Relaxed structures: Cmc21 Si2N2O(110) on P42/mnm Bi2MgO6(101)

2 cells of Si2N2O(110) on 1 of Bi2MgO6(101), with [001] along [010]; the film is strained by +4.4% and −0.5% in the plane and −1.9% along its normal. The learned potential PET-MAD placed the film on the substrate, for up to three pairs of terminations. DFT then relaxed up to 6 Å on each side of the interface, with the rest of the substrate held and the rest of the film rigid, and the same atoms of each slab alone.

The interface (24 Bi, 12 Mg, 32 N, 88 O and 32 Si atoms), relaxed in r2SCAN+rVV10:
188
Lattice="4.826 0 0 0 10.8912 0 0 0 57.6" pbc="T T F"
O 4.08 1.371 7.22
O 3.162 6.817 7.222
O 1.143 4.669 7.3
O 1.264 10.111 7.298
Bi 0.09 3.08 7.694
Bi 2.325 8.527 7.694
Mg 0.045 0.154 8.826
Mg 2.367 5.6 8.823
O 3.429 3.827 8.912
O 3.806 9.275 8.919
O 1.087 1.927 9.084
O 1.323 7.371 9.079
O 3.442 0.859 10.28
O 3.798 6.303 10.28
Bi 2.447 2.72 10.436
O 1.396 4.546 10.395
Bi 4.793 8.164 10.435
O 1.015 9.992 10.399
O 3.877 3.389 11.774
Bi 4.825 5.257 11.827
O 3.365 8.834 11.777
Bi 2.416 10.703 11.828
O 1.462 1.679 11.973
O 0.951 7.125 11.975
O 3.899 0.484 13.155
O 3.34 5.93 13.155
Mg 0 2.338 13.273
Mg 2.413 7.783 13.273
O 0.927 4.191 13.39
O 1.486 9.636 13.39
O 3.368 2.984 14.58
O 3.871 8.429 14.58
Bi 2.413 4.867 14.714
Bi 0 10.312 14.714
O 0.927 1.306 14.816
O 1.486 6.751 14.816
O 3.34 0.062 16.055
O 3.899 5.508 16.055
Bi 2.413 1.947 16.157
Bi 0 7.393 16.157
O 1.458 3.83 16.292
O 0.955 9.275 16.292
O 3.899 2.623 17.481
O 3.34 8.068 17.481
Mg 0 4.476 17.599
Mg 2.413 9.922 17.599
O 1.486 0.883 17.717
O 0.927 6.329 17.717
O 3.368 5.122 18.906
O 3.871 10.568 18.906
Bi 0 1.559 19.041
Bi 2.413 7.005 19.041
O 0.927 3.444 19.143
O 1.486 8.89 19.143
O 3.34 2.201 20.382
O 3.899 7.646 20.382
Bi 2.413 4.085 20.484
Bi 0 9.531 20.484
O 0.955 0.522 20.618
O 1.458 5.968 20.618
O 3.899 4.761 21.808
O 3.34 10.207 21.808
Mg 2.413 1.169 21.925
Mg 0 6.614 21.925
O 1.486 3.022 22.043
O 0.927 8.467 22.043
O 3.871 1.815 23.233
O 3.368 7.261 23.233
Bi 0 3.698 23.367
Bi 2.413 9.143 23.367
O 1.486 0.137 23.469
O 0.927 5.583 23.469
O 3.34 4.339 24.708
O 3.899 9.785 24.708
Bi 0 0.778 24.81
Bi 2.413 6.224 24.81
O 0.955 2.661 24.944
O 1.458 8.107 24.944
O 3.34 1.454 26.134
O 3.899 6.9 26.134
Mg 2.413 3.307 26.252
Mg 0 8.753 26.252
O 1.486 5.16 26.369
O 0.927 10.606 26.369
O 3.371 9.427 27.513
O 3.841 3.957 27.596
Bi 2.402 0.411 27.692
Bi 0 5.816 27.683
O 1.439 2.267 27.797
O 0.966 7.686 27.76
O 3.807 1.07 29.138
Bi 2.44 8.374 29.055
Bi 4.808 2.923 29.168
O 0.988 4.779 29.235
O 3.493 6.522 29.162
O 1.433 10.229 29.22
O 3.875 9.132 30.358
O 3.36 3.631 30.523
Mg 0.047 0.007 30.595
Mg 2.35 5.412 30.61
O 1.573 7.31 30.639
O 0.926 1.865 30.728
Bi 4.746 7.877 31.768
Bi 2.42 2.549 32.056
O 1.157 4.542 32.067
O 1.049 9.9 32.091
O 3.771 0.623 32.416
O 3.379 5.983 32.369
Si 0.51 4.689 33.509
N 3.646 5.066 33.455
N 3.709 10.527 33.509
Si 0.568 10.15 33.595
O 0.695 3.195 34.191
O 0.758 8.665 34.296
N 1.296 0.509 34.565
N 1.232 5.907 34.569
Si 2.895 5.62 34.924
Si 2.939 0.178 34.954
Si 0.506 1.92 35.19
Si 0.507 7.339 35.218
N 3.667 1.655 35.52
N 3.651 7.092 35.498
O 3.128 4.364 35.959
O 3.123 9.806 35.984
Si 2.921 2.849 36.552
Si 2.917 8.279 36.55
N 1.265 2.41 36.66
N 1.272 7.818 36.682
N 3.67 2.731 38.103
N 3.671 8.17 38.104
Si 0.505 2.291 38.196
Si 0.503 7.733 38.205
O 0.736 0.753 38.714
O 0.736 6.199 38.714
N 1.239 3.465 39.255
N 1.239 8.911 39.255
Si 2.916 3.216 39.587
Si 2.916 8.661 39.587
Si 0.505 4.959 39.763
Si 0.505 10.404 39.763
N 3.655 4.708 40.097
N 3.655 10.153 40.097
O 3.148 1.977 40.636
O 3.148 7.422 40.636
N 1.253 0.019 41.236
Si 2.917 0.437 41.153
N 1.253 5.464 41.236
Si 2.917 5.882 41.153
N 3.665 0.278 42.694
N 3.665 5.724 42.694
Si 0.504 5.305 42.777
Si 0.504 10.751 42.777
O 0.736 3.767 43.294
O 0.736 9.213 43.294
N 1.239 1.034 43.835
N 1.239 6.479 43.835
Si 2.916 0.784 44.166
Si 2.916 6.23 44.166
Si 0.505 2.527 44.342
Si 0.505 7.973 44.342
N 3.655 2.276 44.676
N 3.655 7.722 44.676
O 3.148 4.991 45.215
O 3.148 10.436 45.215
Si 2.915 3.453 45.727
Si 2.915 8.899 45.727
N 1.253 3.045 45.81
N 1.253 8.491 45.81
N 3.666 3.309 47.271
N 3.666 8.754 47.271
Si 0.506 2.881 47.353
Si 0.506 8.327 47.353
O 0.707 1.321 47.811
O 0.707 6.767 47.811
N 1.244 4.053 48.423
N 1.244 9.499 48.423
Si 2.924 3.841 48.731
Si 2.924 9.287 48.731
Si 0.542 0.134 48.977
Si 0.542 5.579 48.977
N 3.674 5.326 49.233
N 3.674 10.772 49.233
O 3.276 2.613 49.803
O 3.276 8.059 49.803
Si 2.735 1.105 49.917
Si 2.735 6.55 49.917
N 1.249 0.71 50.375
N 1.249 6.155 50.375

The strained slab of Cmc21 Si2N2O(110) alone (32 N, 16 O and 32 Si atoms), relaxed in r2SCAN+rVV10:
80
Lattice="4.826 0 0 0 10.8912 0 0 0 30.24" pbc="T T F"
N 3.66 5.032 6.716
N 3.66 10.478 6.716
Si 0.324 4.642 7.156
Si 0.324 10.088 7.157
O 0.871 3.137 7.274
O 0.871 8.582 7.274
N 1.258 0.431 7.836
N 1.258 5.876 7.836
Si 2.952 0.173 8.106
Si 2.952 5.618 8.106
Si 0.51 1.914 8.348
Si 0.51 7.36 8.348
N 3.656 1.707 8.652
N 3.656 7.152 8.651
O 3.104 4.441 9.283
O 3.104 9.887 9.283
Si 2.916 2.876 9.729
Si 2.917 8.321 9.729
N 1.25 2.438 9.81
N 1.25 7.884 9.81
N 3.664 2.708 11.272
N 3.664 8.153 11.273
Si 0.5 2.293 11.358
Si 0.5 7.739 11.358
O 0.736 0.758 11.87
O 0.736 6.204 11.87
N 1.24 3.471 12.411
N 1.24 8.916 12.411
Si 2.917 3.221 12.742
Si 2.917 8.667 12.742
Si 0.505 4.964 12.919
Si 0.505 10.41 12.919
N 3.655 4.713 13.252
N 3.655 10.159 13.252
O 3.149 1.982 13.792
O 3.149 7.428 13.792
Si 2.918 0.442 14.309
Si 2.918 5.888 14.309
N 1.254 0.024 14.392
N 1.254 5.47 14.392
N 3.666 0.283 15.85
N 3.666 5.729 15.85
Si 0.504 5.311 15.933
Si 0.504 10.756 15.933
O 0.736 3.772 16.45
O 0.736 9.218 16.45
N 1.24 1.039 16.991
N 1.24 6.485 16.991
Si 2.917 0.79 17.322
Si 2.917 6.235 17.322
Si 0.505 2.532 17.498
Si 0.505 7.978 17.498
N 3.655 2.282 17.832
N 3.655 7.727 17.832
O 3.149 4.996 18.371
O 3.149 10.442 18.371
Si 2.916 3.459 18.883
Si 2.916 8.904 18.883
N 1.254 3.051 18.966
N 1.254 8.496 18.966
N 3.666 3.314 20.427
N 3.666 8.76 20.427
Si 0.507 2.887 20.509
Si 0.507 8.332 20.509
O 0.708 1.327 20.967
O 0.708 6.772 20.967
N 1.244 4.059 21.579
N 1.244 9.504 21.579
Si 2.925 3.847 21.887
Si 2.925 9.292 21.887
Si 0.542 0.139 22.133
Si 0.542 5.585 22.133
N 3.675 5.331 22.389
N 3.675 10.777 22.389
O 3.277 2.618 22.959
O 3.277 8.064 22.959
Si 2.736 1.11 23.073
Si 2.736 6.556 23.073
N 1.25 0.715 23.531
N 1.25 6.161 23.531

The interface (24 Bi, 12 Mg, 32 N, 88 O and 32 Si atoms), relaxed in r2SCAN+rVV10:
188
Lattice="4.826 0 0 0 10.8912 0 0 0 57.6" pbc="T T F"
O 4.189 9.279 6.756
O 1.123 1.878 6.901
Mg 0.104 0.228 7.242
O 3.939 6.31 8.09
O 3.425 0.867 8.331
Bi 4.743 8.208 8.341
Bi 2.211 2.668 8.384
O 1.532 4.602 8.398
O 1.132 9.967 8.484
O 3.926 3.34 9.463
Bi 4.825 5.258 9.682
O 1.027 7.15 9.794
O 3.432 8.84 9.788
Bi 2.454 10.693 9.873
O 1.424 1.64 9.993
O 3.351 5.902 11.069
O 3.898 0.513 11.156
Mg 4.81 2.365 11.231
Mg 2.415 7.761 11.223
O 0.912 4.215 11.289
O 1.498 9.623 11.383
O 3.368 2.984 12.534
O 3.871 8.429 12.534
Bi 2.413 4.867 12.669
Bi 0 10.312 12.669
O 0.927 1.306 12.771
O 1.486 6.751 12.771
O 3.34 0.062 14.01
O 3.899 5.508 14.01
Bi 2.413 1.947 14.112
Bi 0 7.393 14.112
O 1.458 3.83 14.246
O 0.955 9.275 14.246
O 3.899 2.623 15.436
O 3.34 8.068 15.436
Mg 0 4.476 15.553
Mg 2.413 9.922 15.553
O 1.486 0.883 15.671
O 0.927 6.329 15.671
O 3.368 5.122 16.861
O 3.871 10.568 16.861
Bi 0 1.559 16.995
Bi 2.413 7.005 16.995
O 0.927 3.444 17.097
O 1.486 8.89 17.097
O 3.34 2.201 18.336
O 3.899 7.646 18.336
Bi 2.413 4.085 18.438
Bi 0 9.531 18.438
O 0.955 0.522 18.572
O 1.458 5.968 18.572
O 3.899 4.761 19.762
O 3.34 10.207 19.762
Mg 2.413 1.169 19.88
Mg 0 6.614 19.88
O 1.486 3.022 19.998
O 0.927 8.467 19.998
O 3.871 1.815 21.187
O 3.368 7.261 21.187
Bi 0 3.698 21.321
Bi 2.413 9.143 21.321
O 1.486 0.137 21.423
O 0.927 5.583 21.423
O 3.34 4.339 22.662
O 3.899 9.785 22.662
Bi 0 0.778 22.764
Bi 2.413 6.224 22.764
O 0.955 2.661 22.899
O 1.458 8.107 22.899
O 3.34 1.454 24.088
O 3.899 6.9 24.088
Mg 2.413 3.307 24.206
Mg 0 8.753 24.206
O 1.486 5.16 24.324
O 0.927 10.606 24.324
O 3.871 3.953 25.513
O 3.368 9.399 25.513
Bi 2.413 0.391 25.648
Bi 0 5.836 25.648
O 1.486 2.275 25.75
O 0.927 7.721 25.75
O 3.899 1.032 26.989
O 3.34 6.478 26.989
Bi 0 2.917 27.091
Bi 2.413 8.362 27.091
O 0.953 4.807 27.206
O 1.464 10.23 27.219
O 3.355 3.634 28.425
Mg 0.041 0.007 28.491
Mg 2.394 5.445 28.541
O 3.841 9.039 28.462
O 1.002 1.868 28.622
O 1.464 7.28 28.667
O 3.485 0.765 29.776
Bi 2.395 2.677 30.02
O 1.298 4.454 29.981
Bi 4.781 7.906 29.954
O 0.939 9.807 30.011
O 3.717 6.092 30.108
Bi 2.447 10.586 31.166
O 3.391 8.71 31.323
O 3.956 3.157 31.356
O 1.56 1.514 31.545
Bi 0.016 4.967 31.632
O 0.778 6.994 31.684
O 1.839 4.595 32.516
Mg 2.216 7.788 32.637
O 1.52 9.75 32.81
N 4.043 5.114 33.792
N 3.899 10.537 33.945
Si 2.446 4.518 34
Si 2.354 10.04 34.216
O 2.197 3.02 34.576
O 2.234 8.359 34.584
N 1.683 5.729 35.045
N 1.56 0.314 35.184
Si 4.822 5.481 35.301
Si 4.693 0.056 35.368
Si 2.353 1.791 35.644
Si 2.426 7.146 35.702
N 4.008 1.519 36.02
N 4.1 6.925 35.981
O 4.541 4.222 36.313
O 4.552 9.652 36.411
Si 4.772 2.739 36.984
Si 4.811 8.161 36.996
N 1.612 2.363 37.098
N 1.655 7.752 37.103
N 4.038 2.677 38.546
Si 2.379 2.23 38.628
N 4.062 8.078 38.552
Si 2.4 7.668 38.652
O 2.157 0.69 39.153
O 2.157 6.135 39.153
N 1.653 3.402 39.694
N 1.653 8.848 39.694
Si 4.803 3.153 40.025
Si 4.803 8.598 40.025
Si 2.388 4.895 40.202
Si 2.388 10.341 40.202
N 4.064 4.644 40.535
N 4.064 10.09 40.535
O 4.57 1.913 41.075
O 4.57 7.359 41.075
Si 4.801 0.373 41.591
Si 4.801 5.819 41.591
N 1.639 5.401 41.674
N 1.639 10.846 41.674
N 4.053 0.215 43.133
N 4.053 5.66 43.133
Si 2.389 5.242 43.215
Si 2.389 10.688 43.215
O 2.157 3.704 43.732
O 2.157 9.149 43.732
N 1.653 0.97 44.274
N 1.653 6.416 44.274
Si 4.803 0.721 44.605
Si 4.803 6.167 44.605
Si 2.388 2.464 44.781
Si 2.388 7.909 44.781
N 4.064 2.213 45.115
N 4.064 7.659 45.115
O 4.57 4.927 45.654
O 4.57 10.373 45.654
N 1.639 2.982 46.249
Si 4.803 3.39 46.166
N 1.639 8.427 46.249
Si 4.803 8.835 46.166
N 4.053 3.245 47.71
N 4.053 8.691 47.71
Si 2.386 2.818 47.792
Si 2.386 8.264 47.792
O 2.185 1.258 48.249
O 2.185 6.704 48.249
N 1.649 3.99 48.862
N 1.649 9.436 48.862
Si 4.794 3.778 49.17
Si 4.794 9.223 49.17
Si 2.351 0.07 49.415
Si 2.351 5.516 49.415
N 4.044 5.263 49.672
N 4.044 10.708 49.672
O 4.442 2.55 50.242
O 4.442 7.995 50.242
Si 0.157 1.041 50.356
Si 0.157 6.487 50.356
N 1.643 0.646 50.814
N 1.643 6.092 50.814
